Relaxed structures: I4/mmm K2HgO2(110) on P63/mmc GaS(0001)

3 cells of K2HgO2(110) on 10 of GaS(0001), with [1-11] along [11-20]; the film is strained by +1.8% and −4.8% in the plane and +0.8% along its normal. The learned potential PET-MAD placed the film on the substrate, for up to three pairs of terminations. DFT then relaxed up to 6 Å on each side of the interface, with the rest of the substrate held and the rest of the film rigid, and the same atoms of each slab alone.

The interface (60 Ga, 21 Hg, 42 K, 42 O and 60 S atoms), relaxed in r2SCAN+rVV10:
225
Lattice="-7.1568 0 0 -1.7892 -15.4949 0 0 0 53.76" pbc="T T F"
S -5.368 -13.426 6.947
S -1.789 -13.426 6.947
S -7.157 -10.327 6.947
S -3.578 -10.327 6.947
S -5.368 -7.228 6.947
S -1.789 -7.228 6.947
S -7.157 -4.129 6.947
S -3.578 -4.129 6.947
S -5.368 -1.03 6.947
S -1.789 -1.03 6.947
Ga -7.157 -14.459 8.027
Ga -3.578 -14.459 8.027
Ga -5.368 -11.36 8.027
Ga -1.789 -11.36 8.027
Ga -7.157 -8.261 8.027
Ga -3.579 -8.261 8.027
Ga -5.368 -5.162 8.027
Ga -1.789 -5.162 8.027
Ga -7.157 -2.063 8.027
Ga -3.579 -2.063 8.027
Ga -7.155 -14.462 10.473
Ga -3.576 -14.462 10.473
Ga -5.366 -11.363 10.473
Ga -1.787 -11.363 10.473
Ga -7.155 -8.264 10.473
Ga -3.576 -8.264 10.473
Ga -5.366 -5.165 10.473
Ga -1.787 -5.165 10.473
Ga -7.155 -2.067 10.473
Ga -3.576 -2.067 10.473
S -5.368 -13.429 11.549
S -1.789 -13.429 11.549
S -7.157 -10.33 11.549
S -3.578 -10.33 11.549
S -5.368 -7.231 11.549
S -1.789 -7.231 11.549
S -7.157 -4.132 11.549
S -3.578 -4.132 11.549
S -5.368 -1.033 11.549
S -1.789 -1.033 11.549
S -7.157 -14.462 14.7
S -3.578 -14.462 14.7
S -5.368 -11.363 14.7
S -1.789 -11.363 14.7
S -7.157 -8.264 14.7
S -3.578 -8.264 14.7
S -5.368 -5.165 14.7
S -1.789 -5.165 14.7
S -7.157 -2.066 14.7
S -3.578 -2.066 14.7
Ga -5.368 -13.429 15.774
Ga -1.789 -13.429 15.774
Ga -7.157 -10.33 15.774
Ga -3.578 -10.33 15.774
Ga -5.368 -7.231 15.774
Ga -1.789 -7.231 15.774
Ga -7.157 -4.132 15.774
Ga -3.578 -4.132 15.774
Ga -5.368 -1.033 15.774
Ga -1.789 -1.033 15.774
Ga -5.368 -13.429 18.211
Ga -1.789 -13.429 18.211
Ga -7.157 -10.33 18.211
Ga -3.578 -10.33 18.211
Ga -5.368 -7.231 18.211
Ga -1.789 -7.231 18.211
Ga -7.157 -4.132 18.211
Ga -3.578 -4.132 18.211
Ga -5.368 -1.033 18.211
Ga -1.789 -1.033 18.211
S -7.157 -14.462 19.284
S -3.578 -14.462 19.284
S -5.368 -11.363 19.284
S -1.789 -11.363 19.284
S -7.157 -8.264 19.284
S -3.578 -8.264 19.284
S -5.368 -5.165 19.284
S -1.789 -5.165 19.284
S -7.157 -2.066 19.284
S -3.578 -2.066 19.284
S -5.368 -13.429 22.435
S -1.789 -13.429 22.435
S -7.157 -10.33 22.435
S -3.578 -10.33 22.435
S -5.368 -7.231 22.435
S -1.789 -7.231 22.435
S -7.157 -4.132 22.435
S -3.578 -4.132 22.435
S -5.368 -1.033 22.435
S -1.789 -1.033 22.435
Ga -7.158 -14.46 23.516
Ga -3.578 -14.459 23.508
Ga -5.366 -11.363 23.511
Ga -1.788 -11.363 23.516
Ga -7.156 -8.264 23.508
Ga -3.577 -8.262 23.498
Ga -5.368 -5.165 23.512
Ga -1.79 -5.163 23.514
Ga -7.159 -2.065 23.51
Ga -3.579 -2.065 23.496
Ga -5.367 -11.363 25.947
Ga -7.146 -8.273 25.946
Ga -3.583 -8.265 25.923
Ga -7.167 -2.058 25.947
Ga -3.578 -2.064 25.921
Ga -7.152 -14.467 25.964
Ga -3.586 -14.468 25.951
Ga -1.783 -11.356 25.963
Ga -5.361 -5.168 25.953
Ga -1.799 -5.159 25.959
S -5.368 -13.427 27.037
S -1.792 -13.432 27.045
S -7.144 -10.333 27.04
S -3.581 -10.318 27.012
S -5.358 -7.241 27.025
S -1.791 -7.238 27.007
S -7.156 -4.13 27.016
S -3.584 -4.117 27.028
S -5.365 -1.049 27.013
S -1.804 -1.036 27.032
K -3.882 -14.302 30.228
K -6.805 -12.556 30.227
K -5.693 -9.14 30.223
K -3.202 -2.222 30.229
O -6.212 -15.237 30.274
O -4.475 -11.619 30.27
Hg -2.673 -10.853 30.299
O -8.035 -10.074 30.322
K -1.42 -7.386 30.317
O -6.252 -6.433 30.304
Hg -4.445 -5.681 30.29
O -2.638 -4.929 30.306
K -7.471 -3.976 30.322
O -0.863 -1.289 30.321
Hg -6.225 -0.509 30.301
K -5.907 -15.172 33.003
O -3.579 -14.151 32.983
Hg -1.761 -13.428 32.986
O -7.1 -12.706 32.986
K -4.772 -11.684 33.003
K -7.701 -10.017 33.021
O -5.371 -8.993 32.973
Hg -3.555 -8.266 33
O -1.739 -7.537 33.025
K -6.556 -6.52 33.026
K -2.334 -4.843 33.028
O -7.151 -3.825 33.025
Hg -5.335 -3.096 33.003
O -3.519 -2.369 32.978
K -1.19 -1.345 33.022
O -6.154 -15.429 35.757
K -3.909 -14.238 35.756
K -6.766 -12.617 35.758
O -4.519 -11.429 35.753
Hg -2.655 -10.84 35.757
O -7.943 -10.264 35.757
K -5.698 -9.073 35.756
K -1.399 -7.452 35.758
O -6.308 -6.264 35.753
Hg -4.444 -5.675 35.757
O -2.576 -5.099 35.757
K -7.488 -3.908 35.756
K -3.188 -2.287 35.758
O -0.941 -1.099 35.753
Hg -6.233 -0.51 35.757
K -5.872 -15.199 38.506
O -3.625 -14.012 38.502
Hg -1.76 -13.422 38.506
O -7.049 -12.846 38.506
K -4.804 -11.656 38.505
K -7.661 -10.034 38.506
O -5.414 -8.847 38.502
Hg -3.55 -8.257 38.506
O -1.681 -7.681 38.506
K -6.593 -6.491 38.505
K -2.293 -4.869 38.506
O -7.203 -3.682 38.502
Hg -5.339 -3.092 38.506
O -3.47 -2.516 38.506
K -1.225 -1.326 38.505
O -6.154 -15.429 41.255
K -3.909 -14.238 41.254
K -6.766 -12.617 41.255
O -4.519 -11.429 41.251
Hg -2.655 -10.84 41.255
O -7.943 -10.264 41.255
K -5.698 -9.073 41.254
K -1.399 -7.452 41.255
O -6.308 -6.264 41.251
Hg -4.444 -5.675 41.255
O -2.576 -5.099 41.255
K -7.488 -3.908 41.254
K -3.188 -2.287 41.255
O -0.941 -1.099 41.251
Hg -6.233 -0.51 41.255
K -5.9 -15.177 44.001
O -3.588 -14.147 44.029
Hg -1.763 -13.424 44.023
O -7.097 -12.703 44.031
K -4.784 -11.672 43.999
K -7.689 -10.012 44.001
O -5.377 -8.982 44.029
Hg -3.552 -8.259 44.023
O -1.729 -7.538 44.031
K -6.573 -6.507 43.999
K -2.321 -4.848 44.001
O -7.166 -3.817 44.029
Hg -5.341 -3.094 44.023
O -3.518 -2.373 44.031
K -1.206 -1.342 43.999
O -6.23 -15.242 46.743
O -4.464 -11.612 46.745
O -8.019 -10.077 46.743
O -6.253 -6.447 46.745
O -2.652 -4.912 46.743
O -0.885 -1.282 46.745
K -3.9 -14.296 46.774
K -6.791 -12.554 46.774
Hg -2.664 -10.842 46.764
K -5.69 -9.131 46.774
K -1.423 -7.389 46.774
Hg -4.453 -5.677 46.764
K -7.479 -3.966 46.774
K -3.213 -2.224 46.774
Hg -6.242 -0.512 46.764

The strained slab of I4/mmm K2HgO2(110) alone (21 Hg, 42 K and 42 O atoms), relaxed in r2SCAN+rVV10:
105
Lattice="-7.1568 0 0 -1.7892 -15.4949 0 0 0 30.24" pbc="T T F"
O -6.222 -15.244 6.911
K -3.891 -14.309 6.864
K -6.784 -12.55 6.865
O -4.453 -11.616 6.909
Hg -2.654 -10.847 6.899
O -8.012 -10.08 6.912
K -5.681 -9.145 6.864
K -1.414 -7.385 6.866
O -6.24 -6.45 6.909
Hg -4.441 -5.683 6.899
O -2.642 -4.914 6.912
K -7.468 -3.979 6.864
K -3.204 -2.22 6.865
O -0.874 -1.285 6.909
Hg -6.231 -0.517 6.898
K -5.906 -15.177 9.63
O -3.572 -14.158 9.601
Hg -1.755 -13.43 9.607
O -7.095 -12.702 9.604
K -4.761 -11.683 9.63
K -7.695 -10.012 9.63
O -5.361 -8.993 9.601
Hg -3.544 -8.265 9.607
O -1.728 -7.537 9.605
K -6.55 -6.518 9.63
K -2.327 -4.847 9.631
O -7.149 -3.828 9.601
Hg -5.333 -3.1 9.607
O -3.516 -2.372 9.604
K -1.182 -1.353 9.629
O -6.145 -15.432 12.374
K -3.9 -14.241 12.372
K -6.757 -12.62 12.374
O -4.51 -11.432 12.369
Hg -2.646 -10.843 12.373
O -7.934 -10.267 12.374
K -5.689 -9.076 12.372
K -1.389 -7.455 12.374
O -6.299 -6.267 12.369
Hg -4.435 -5.678 12.373
O -2.566 -5.102 12.374
K -7.478 -3.911 12.372
K -3.179 -2.29 12.374
O -0.931 -1.102 12.369
Hg -6.224 -0.513 12.373
K -5.863 -15.202 15.123
O -3.615 -14.014 15.118
Hg -1.751 -13.425 15.122
O -7.039 -12.849 15.123
K -4.794 -11.659 15.121
K -7.652 -10.037 15.123
O -5.404 -8.85 15.118
Hg -3.54 -8.26 15.122
O -1.672 -7.684 15.123
K -6.583 -6.494 15.121
K -2.284 -4.872 15.123
O -7.194 -3.685 15.118
Hg -5.329 -3.095 15.122
O -3.461 -2.519 15.123
K -1.216 -1.329 15.121
O -6.145 -15.432 17.871
K -3.9 -14.241 17.87
K -6.757 -12.62 17.871
O -4.51 -11.432 17.867
Hg -2.646 -10.843 17.871
O -7.934 -10.267 17.871
K -5.689 -9.076 17.87
K -1.389 -7.455 17.871
O -6.299 -6.267 17.867
Hg -4.435 -5.678 17.871
O -2.566 -5.102 17.871
K -7.478 -3.911 17.87
K -3.179 -2.29 17.871
O -0.931 -1.102 17.867
Hg -6.224 -0.513 17.871
K -5.89 -15.18 20.617
O -3.578 -14.15 20.646
Hg -1.754 -13.427 20.639
O -7.088 -12.706 20.647
K -4.775 -11.675 20.616
K -7.679 -10.016 20.617
O -5.368 -8.985 20.646
Hg -3.543 -8.262 20.639
O -1.72 -7.541 20.647
K -6.564 -6.51 20.616
K -2.312 -4.851 20.617
O -7.157 -3.82 20.646
Hg -5.332 -3.097 20.639
O -3.509 -2.376 20.647
K -1.196 -1.345 20.616
O -6.221 -15.245 23.359
K -3.891 -14.299 23.39
K -6.782 -12.557 23.39
O -4.454 -11.615 23.362
Hg -2.654 -10.845 23.381
O -8.01 -10.08 23.359
K -5.68 -9.134 23.39
K -1.414 -7.392 23.39
O -6.244 -6.45 23.362
Hg -4.443 -5.68 23.381
O -2.642 -4.915 23.359
K -7.469 -3.97 23.39
K -3.203 -2.227 23.39
O -0.876 -1.285 23.362
Hg -6.233 -0.515 23.381
